Relaxed structures: Ca2RhN2

One point defect at a time was put into Ca2RhN2: Ca vacancy; Ca-on-Rh antisite; H interstitial. The perfect cell has 25 atoms. Its lattice was held, and the atoms relaxed.

Ca2RhN2 (I4/mmm), relaxed in PBEsol:
{"group": "I4/mmm", "cell": {"a": 3.544, "c": 12.247}, "sites": [["Ca", "4e", 0, 0, 0.3489], ["N", "4e", 0, 0, 0.1512], ["Rh", "2a", 0, 0, 0]]}

Ca2RhN2 (I4/mmm), relaxed in r2SCAN+SOC:
{"group": "I4/mmm", "cell": {"a": 3.583, "c": 12.309}, "sites": [["Ca", "4e", 0, 0, 0.3493], ["N", "4e", 0, 0, 0.1509], ["Rh", "2a", 0, 0, 0]]}

A neutral Ca vacancy in Ca2RhN2 (I4/mmm), 25-atom cell, relaxed in r2SCAN:
{"group": "I4", "cell": {"a": 8.01, "c": 12.31}, "sites": [["Ca", "2a", 0, 0, 0.842], ["Ca", "8c", 0.0992, 0.2968, 0.3551], ["Ca", "8c", 0.1114, 0.2998, 0.0496], ["N", "2a", 0, 0, 0.0421], ["N", "2a", 0, 0, 0.3379], ["N", "8c", 0.1036, 0.3016, 0.8507], ["N", "8c", 0.1043, 0.3202, 0.5537], ["Rh", "2a", 0, 0, 0.1916], ["Rh", "8c", 0.0985, 0.3086, 0.7003]]}

A neutral Ca vacancy in Ca2RhN2 (I4/mmm), 25-atom cell, relaxed in PBEsol:
{"group": "I4", "cell": {"a": 7.924, "c": 12.247}, "sites": [["Ca", "2a", 0, 0, 0.8421], ["Ca", "8c", 0.1, 0.2965, 0.3556], ["Ca", "8c", 0.1119, 0.2987, 0.0489], ["N", "2a", 0, 0, 0.0416], ["N", "2a", 0, 0, 0.3388], ["N", "8c", 0.1028, 0.3016, 0.8512], ["N", "8c", 0.1035, 0.3202, 0.5531], ["Rh", "2a", 0, 0, 0.1919], ["Rh", "8c", 0.0971, 0.3124, 0.7003]]}

A neutral Ca vacancy in Ca2RhN2 (I4/mmm), 25-atom cell, relaxed in r2SCAN+SOC:
{"group": "I4", "cell": {"a": 8.012, "c": 12.309}, "sites": [["Ca", "2a", 0, 0, 0.8421], ["Ca", "8c", 0.0991, 0.2969, 0.355], ["Ca", "8c", 0.1112, 0.3, 0.0496], ["N", "2a", 0, 0, 0.0421], ["N", "2a", 0, 0, 0.3378], ["N", "8c", 0.1035, 0.3015, 0.8508], ["N", "8c", 0.1043, 0.32, 0.5537], ["Rh", "2a", 0, 0, 0.1916], ["Rh", "8c", 0.0989, 0.3082, 0.7003]]}

A neutral Ca-on-Rh antisite in Ca2RhN2 (I4/mmm), 25-atom cell, relaxed in r2SCAN:
{"group": "I4/m", "cell": {"a": 8.01, "c": 12.31}, "sites": [["Ca", "2a", 0, 0, 0], ["Ca", "4e", 0, 0, 0.3575], ["Ca", "16i", 0.1002, 0.2946, 0.1586], ["N", "4e", 0, 0, 0.177], ["N", "16i", 0.1019, 0.3057, 0.3514], ["Rh", "8h", 0.1139, 0.315, 0.5]]}

A neutral Ca-on-Rh antisite in Ca2RhN2 (I4/mmm), 25-atom cell, relaxed in PBEsol:
{"group": "I4/m", "cell": {"a": 7.924, "c": 12.247}, "sites": [["Ca", "2a", 0, 0, 0], ["Ca", "4e", 0, 0, 0.3583], ["Ca", "16i", 0.1011, 0.2951, 0.1582], ["N", "4e", 0, 0, 0.177], ["N", "16i", 0.1017, 0.3059, 0.3507], ["Rh", "8h", 0.1097, 0.3156, 0.5]]}

A neutral Ca-on-Rh antisite in Ca2RhN2 (I4/mmm), 25-atom cell, relaxed in r2SCAN+SOC:
{"group": "I4/m", "cell": {"a": 8.012, "c": 12.309}, "sites": [["Ca", "2a", 0, 0, 0], ["Ca", "4e", 0, 0, 0.3577], ["Ca", "16i", 0.1003, 0.2947, 0.1586], ["N", "4e", 0, 0, 0.177], ["N", "16i", 0.1021, 0.306, 0.3513], ["Rh", "8h", 0.1137, 0.3149, 0.5]]}

A neutral H interstitial in Ca2RhN2 (I4/mmm), 25-atom cell, relaxed in r2SCAN:
{"group": "C2/m", "cell": {"a": 11.328, "b": 12.31, "c": 8.01, "beta": 135.0}, "sites": [["Ca", "4g", 0, 0.1522, 0], ["Ca", "8j", 0.1003, 0.3483, 0.3995], ["Ca", "8j", 0.198, 0.1513, 0.7978], ["H", "2c", 0, 0, 0.5], ["N", "4g", 0, 0.3499, 0], ["N", "8j", 0.1005, 0.1536, 0.3983], ["N", "8j", 0.2011, 0.3497, 0.8011], ["Rh", "2b", 0, 0.5, 0], ["Rh", "4i", 0.0994, 0, 0.4012], ["Rh", "4i", 0.2033, 0.5, 0.7982]]}

A neutral H interstitial in Ca2RhN2 (I4/mmm), 25-atom cell, relaxed in PBEsol:
{"group": "C2/m", "cell": {"a": 11.206, "b": 12.247, "c": 7.924, "beta": 135.0}, "sites": [["Ca", "4g", 0, 0.1525, 0], ["Ca", "8j", 0.0996, 0.3481, 0.3991], ["Ca", "8j", 0.1985, 0.1513, 0.7983], ["H", "2c", 0, 0, 0.5], ["N", "4g", 0, 0.3494, 0], ["N", "8j", 0.1008, 0.1536, 0.3986], ["N", "8j", 0.2011, 0.3492, 0.8009], ["Rh", "2b", 0, 0.5, 0], ["Rh", "4i", 0.1006, 0, 0.4003], ["Rh", "4i", 0.2033, 0.5, 0.7985]]}

A neutral H interstitial in Ca2RhN2 (I4/mmm), 25-atom cell, relaxed in r2SCAN+SOC:
{"group": "C2/m", "cell": {"a": 11.331, "b": 12.309, "c": 8.012, "beta": 135.0}, "sites": [["Ca", "4g", 0, 0.1523, 0], ["Ca", "8j", 0.1003, 0.3483, 0.3995], ["Ca", "8j", 0.1979, 0.1513, 0.7977], ["H", "2c", 0, 0, 0.5], ["N", "4g", 0, 0.3499, 0], ["N", "8j", 0.1005, 0.1537, 0.3981], ["N", "8j", 0.2011, 0.3497, 0.8013], ["Rh", "2b", 0, 0.5, 0], ["Rh", "4i", 0.0995, 0, 0.4015], ["Rh", "4i", 0.203, 0.5, 0.7977]]}
